Relaxed structures: P-3m1 Ag2F(01-11) on Fm-3m Al(100)

4 cells of Ag2F(01-11) on 9 of Al(100), with [1-213] along [01-3]; the film is strained by −1.5% and −2.9% in the plane and +3.1% along its normal. The learned potential PET-MAD placed the film on the substrate, for up to three pairs of terminations. DFT then relaxed up to 6 Å on each side of the interface, with the rest of the substrate held and the rest of the film rigid, and the same atoms of each slab alone.

The interface (40 Ag, 54 Al and 20 F atoms), relaxed in r2SCAN+rVV10:
114
Lattice="2.8127 5.6254 0 -11.2508 2.8127 0 0 0 35.84" pbc="T T F"
Al -4.221 1.403 6.699
Al -1.409 1.403 6.699
Al -9.847 4.216 6.699
Al -7.034 4.216 6.699
Al -4.221 4.216 6.699
Al -1.409 4.216 6.699
Al 1.404 4.216 6.699
Al -7.034 7.028 6.699
Al -4.221 7.028 6.699
Al -8.441 2.811 8.729
Al -5.628 2.811 8.729
Al -2.815 2.811 8.729
Al -0.003 2.811 8.729
Al -8.441 5.624 8.729
Al -5.628 5.624 8.729
Al -2.815 5.624 8.729
Al -0.003 5.624 8.729
Al 2.81 5.624 8.729
Al -4.219 1.406 10.743
Al -1.407 1.406 10.743
Al -9.845 4.219 10.743
Al -7.032 4.219 10.743
Al -4.219 4.219 10.743
Al -1.407 4.219 10.743
Al 1.406 4.219 10.743
Al -7.032 7.031 10.743
Al -4.219 7.031 10.743
Al -11.232 2.809 12.749
Al -5.647 2.823 12.747
Al -2.824 2.817 12.711
Al 0.002 2.801 12.719
Al -8.437 5.624 12.726
Al -5.632 5.632 12.733
Al -2.819 5.643 12.725
Al 0.006 5.625 12.727
Al -8.432 2.817 12.766
Al -4.221 1.427 14.716
Al -1.421 1.415 14.701
Al -9.834 4.245 14.747
Al -4.232 4.243 14.68
Al -1.431 4.223 14.657
Al 1.4 4.22 14.68
Al -7.032 7.005 14.729
Al -7.032 4.239 14.787
Al -4.216 7.027 14.769
Al -8.495 2.813 16.622
Al 0.093 2.919 16.633
Al 2.732 5.635 16.578
Al -5.573 2.812 16.667
Al -2.746 2.816 16.652
Al -2.839 5.529 16.674
Al -5.589 5.605 16.748
Al -0.135 5.582 16.669
Al -8.369 5.734 16.757
F -2.765 1.373 17.86
F -0.157 0.676 18.203
F -5.986 2.439 18.34
F -8.679 2.97 18.355
Ag -3.946 4.133 18.665
Ag -1.202 3.49 18.827
Ag -6.861 4.704 18.912
Ag -9.75 5.356 18.96
Ag -2.021 6.053 19.319
Ag -4.891 6.557 19.361
Ag -7.727 7.175 19.393
Ag 0.792 5.167 19.46
F -4.27 2.853 20.689
F -1.468 2.156 20.881
F -7.1 3.53 21.003
F -9.916 4.237 21.038
Ag -2.452 4.337 21.497
Ag 0.339 3.612 21.65
Ag -5.241 4.984 21.592
Ag 2.351 5.6 21.685
Ag -8.079 5.698 21.655
Ag -0.472 6.346 21.66
Ag -3.271 7.018 21.655
Ag -6.096 7.68 21.657
Ag -1.668 1.154 23.95
Ag -4.481 1.857 23.95
Ag -7.294 2.56 23.95
F 0.158 2.659 23.993
Ag -10.106 3.263 23.95
F -2.654 3.362 23.993
F -5.467 4.066 23.993
Ag 1.987 4.161 24.03
F -8.28 4.769 23.993
Ag -0.826 4.864 24.03
Ag -3.639 5.567 24.03
Ag -6.451 6.271 24.03
Ag -0.04 1.738 26.385
Ag -2.853 2.441 26.385
Ag -5.665 3.144 26.385
Ag -8.478 3.847 26.385
F -1.013 3.952 26.415
F -3.826 4.655 26.415
F -6.638 5.358 26.415
Ag 0.821 5.416 26.419
F -9.451 6.062 26.415
Ag -1.992 6.119 26.419
Ag -4.805 6.822 26.419
Ag -7.617 7.525 26.419
Ag -0.387 0.248 28.814
Ag -3.2 0.951 28.814
Ag -6.012 1.655 28.814
Ag -8.825 2.358 28.814
Ag -1.238 2.933 28.794
Ag -4.051 3.636 28.794
Ag -6.864 4.339 28.794
Ag -9.676 5.042 28.794
F 0.599 4.395 29.102
F -2.214 5.098 29.102
F -5.026 5.801 29.102
F -7.839 6.504 29.102

The strained slab of P-3m1 Ag2F(01-11) alone (40 Ag and 20 F atoms), relaxed in r2SCAN+rVV10:
60
Lattice="2.8127 5.6254 0 -11.2508 2.8127 0 0 0 24" pbc="T T F"
F -0.278 0.966 6.949
F -3.091 1.669 6.946
F -5.904 2.371 6.95
F -8.716 3.075 6.95
Ag -1.263 3.131 7.221
Ag -4.076 3.834 7.221
Ag -6.889 4.537 7.222
Ag 0.701 5.1 7.187
Ag -9.701 5.241 7.222
Ag -2.112 5.802 7.187
Ag -4.925 6.505 7.187
Ag -7.738 7.209 7.187
F -1.48 2.127 9.6
F -4.292 2.83 9.6
F -7.105 3.533 9.601
Ag 0.358 3.641 9.606
F -9.918 4.237 9.601
Ag -2.454 4.344 9.606
Ag -5.267 5.047 9.606
Ag 2.313 5.574 9.568
Ag -8.08 5.75 9.606
Ag -0.5 6.277 9.568
Ag -3.312 6.98 9.568
Ag -6.125 7.683 9.568
Ag -1.671 1.199 11.963
Ag -4.484 1.903 11.963
Ag -7.297 2.606 11.963
F 0.155 2.705 12.006
Ag -10.11 3.309 11.963
F -2.658 3.408 12.006
F -5.47 4.111 12.006
Ag 1.983 4.207 12.043
F -8.283 4.814 12.006
Ag -0.829 4.91 12.043
Ag -3.642 5.613 12.043
Ag -6.455 6.316 12.043
Ag -0.043 1.783 14.398
Ag -2.856 2.486 14.398
Ag -5.668 3.19 14.398
Ag -8.481 3.893 14.398
F -1.016 3.997 14.428
F -3.829 4.701 14.428
F -6.642 5.404 14.428
Ag 0.818 5.461 14.432
F -9.454 6.107 14.428
Ag -1.995 6.164 14.432
Ag -4.808 6.867 14.432
Ag -7.621 7.571 14.432
Ag -0.39 0.294 16.828
Ag -3.203 0.997 16.828
Ag -6.016 1.7 16.828
Ag -8.828 2.403 16.828
Ag -1.241 2.978 16.808
Ag -4.054 3.681 16.808
Ag -6.867 4.384 16.808
Ag -9.68 5.088 16.808
F 0.596 4.44 17.115
F -2.217 5.143 17.115
F -5.03 5.846 17.115
F -7.842 6.55 17.115
